Relaxed point defects in Ca2Nb2O7 (P21)

Each is one defect in a periodic cell, named by the atoms that it adds and removes. Nearby atoms may have rearranged, and its site needn't be the most stable one. Unless it was free, the lattice is the bulk crystal's, which may come from another functional.

One interstitial He atom (Ca8HeNb8O28), relaxed in r2SCAN with the lattice free:
45
Lattice="0.0006 -5.4854 0.0042 -7.6832 0.0008 0.007 9.6251 -10.9615 -13.3395" pbc="T T T"
O 2.276 -16.181 -13.072
O 5.395 -16.186 -13.054
Ca 7.66 -14.901 -12.181
O 3.831 -12.737 -12.172
O 7.674 -11.811 -11.95
Nb 1.938 -12.175 -11.803
Nb 5.726 -12.177 -11.777
Ca 3.845 -14.994 -11.672
O 1.689 -13.912 -10.908
O 5.967 -13.922 -10.929
O 2.347 -11.099 -10.363
O 5.314 -11.119 -10.323
He 0.075 -12.393 -9.626
O 3.832 -8.965 -9.3
O -0.017 -9.858 -9.232
Nb 1.884 -9.339 -9.011
Nb 5.783 -9.315 -8.97
O -1.695 -7.735 -8.125
Ca 3.877 -6.661 -7.954
O 1.706 -7.878 -7.896
O 2.112 -10.565 -7.64
O -2.112 -10.45 -7.478
Ca -0.02 -6.259 -7.478
Ca 1.886 -9.011 -5.764
O 3.987 -7.717 -5.806
O -0.243 -7.822 -5.66
O 0.191 -5.136 -5.367
Ca -2.011 -9.402 -5.291
O 3.534 -5 -5.136
Nb -3.915 -6.587 -4.312
Nb -0.007 -6.613 -4.273
O 1.89 -7.174 -4.052
O -1.957 -6.223 -4.006
O -3.403 -2.919 -3.009
O -0.498 -2.9 -2.973
O -4.078 -5.734 -2.364
O 0.19 -5.718 -2.394
Ca -1.965 -6.78 -1.612
Nb -3.846 -3.967 -1.555
Nb -0.052 -3.964 -1.532
O -5.791 -3.594 -1.474
O -1.948 -4.516 -1.147
Ca -5.781 -1.208 -1.135
O -3.539 -2.495 -0.271
O -0.364 -2.487 -0.259
